Relaxed structures: Fm-3m Pt(100) on I4/mmm OsAl2(001)

5 cells of Pt(100) on 4 of OsAl2(001), with [031] along [010]; the film is strained by +1.2% and +1.2% in the plane and −2.0% along its normal. The learned potential PET-MAD placed the film on the substrate, for up to three pairs of terminations. DFT then relaxed up to 6 Å on each side of the interface, with the rest of the substrate held and the rest of the film rigid, and the same atoms of each slab alone.

The interface (Al48Os24Pt30), relaxed in r2SCAN+rVV10:
102
Lattice="6.2982 0 0 0 6.2982 0 0 0 48" pbc="T T F"
Al 0.006 0.002 6.589
Al 3.155 0.002 6.589
Al 0.006 3.151 6.589
Al 3.155 3.151 6.589
Os 1.58 1.575 7.904
Os 4.729 1.575 7.904
Os 1.58 4.724 7.904
Os 4.729 4.724 7.904
Al 0.004 0.001 9.225
Al 3.153 0.001 9.225
Al 0.004 3.15 9.225
Al 3.153 3.15 9.225
Al 1.576 1.575 10.704
Al 4.726 1.575 10.704
Al 1.576 4.724 10.704
Al 4.726 4.724 10.704
Os 0 0 12.009
Os 3.149 0 12.009
Os 0 3.149 12.009
Os 3.149 3.149 12.009
Al 1.575 1.575 13.346
Al 4.724 1.575 13.346
Al 1.575 4.724 13.346
Al 4.724 4.724 13.346
Al 0 0 14.815
Al 3.149 0 14.815
Al 0 3.149 14.815
Al 3.149 3.149 14.815
Os 1.575 1.575 16.152
Os 4.724 1.575 16.152
Os 1.575 4.724 16.152
Os 4.724 4.724 16.152
Al 0 0 17.489
Al 3.149 0 17.489
Al 0 3.149 17.489
Al 3.149 3.149 17.489
Al 1.575 1.575 18.957
Al 4.724 1.575 18.957
Al 1.575 4.724 18.957
Al 4.724 4.724 18.957
Os 0 0 20.294
Os 3.149 0 20.294
Os 0 3.149 20.294
Os 3.149 3.149 20.294
Al 1.575 1.575 21.631
Al 4.724 1.575 21.631
Al 1.575 4.724 21.631
Al 4.724 4.724 21.631
Al 0 0 23.099
Al 3.149 0 23.099
Al 0 3.149 23.099
Al 3.149 3.149 23.099
Os 1.575 1.575 24.436
Os 4.724 1.575 24.436
Os 1.575 4.724 24.436
Os 4.724 4.724 24.436
Al 0.002 3.152 25.791
Al 3.146 3.152 25.791
Al 0.003 6.296 25.791
Al 3.147 6.295 25.791
Al 4.722 1.575 27.233
Al 1.573 4.724 27.246
Al 1.573 1.575 27.277
Al 4.722 4.724 27.277
Os 3.139 3.15 28.505
Os 6.297 3.158 28.504
Os 0.007 6.297 28.504
Os 3.147 6.29 28.505
Al 4.723 1.575 29.831
Al 1.573 4.723 29.916
Al 1.573 1.575 30.061
Al 4.723 4.724 30.061
Pt 3.323 0.185 31.419
Pt 6.113 0.174 31.419
Pt 3.333 2.976 31.42
Pt 6.125 2.965 31.419
Pt 1.575 4.725 32.303
Pt 4.724 1.576 33.586
Pt 2.228 0.408 33.889
Pt 0.924 2.744 33.889
Pt 3.557 4.074 33.888
Pt 5.893 5.378 33.889
Pt 0.29 0.96 35.775
Pt 2.861 2.193 35.774
Pt 5.341 3.44 35.774
Pt 1.576 4.725 35.788
Pt 4.109 6.011 35.775
Pt 2.206 0.316 37.696
Pt 4.725 1.576 37.696
Pt 0.946 2.836 37.696
Pt 3.465 4.095 37.696
Pt 5.985 5.355 37.696
Pt 0.317 0.946 39.618
Pt 2.837 2.205 39.618
Pt 5.356 3.465 39.618
Pt 1.577 4.725 39.618
Pt 4.096 5.984 39.618
Pt 2.206 0.317 41.492
Pt 4.725 1.577 41.492
Pt 0.946 2.837 41.492
Pt 3.465 4.096 41.492
Pt 5.985 5.356 41.492

The strained slab of Fm-3m Pt(100) alone (Pt30), relaxed in r2SCAN+rVV10:
30
Lattice="6.2982 0 0 0 6.2982 0 0 0 23.04" pbc="T T F"
Pt 0.327 0.951 6.765
Pt 2.846 2.208 6.765
Pt 5.365 3.469 6.765
Pt 1.586 4.728 6.765
Pt 4.105 5.987 6.765
Pt 2.215 0.317 8.636
Pt 4.735 1.576 8.636
Pt 0.957 2.837 8.637
Pt 3.476 4.095 8.637
Pt 5.995 5.357 8.636
Pt 0.324 0.947 10.559
Pt 2.844 2.205 10.558
Pt 5.363 3.466 10.559
Pt 1.584 4.726 10.558
Pt 4.103 5.984 10.558
Pt 2.216 0.317 12.479
Pt 4.735 1.577 12.479
Pt 0.956 2.836 12.479
Pt 3.475 4.096 12.479
Pt 5.995 5.356 12.479
Pt 0.328 0.946 14.401
Pt 2.847 2.206 14.401
Pt 5.366 3.466 14.401
Pt 1.587 4.725 14.401
Pt 4.106 5.985 14.401
Pt 2.216 0.318 16.275
Pt 4.735 1.578 16.275
Pt 0.956 2.837 16.275
Pt 3.475 4.097 16.275
Pt 5.995 5.356 16.275
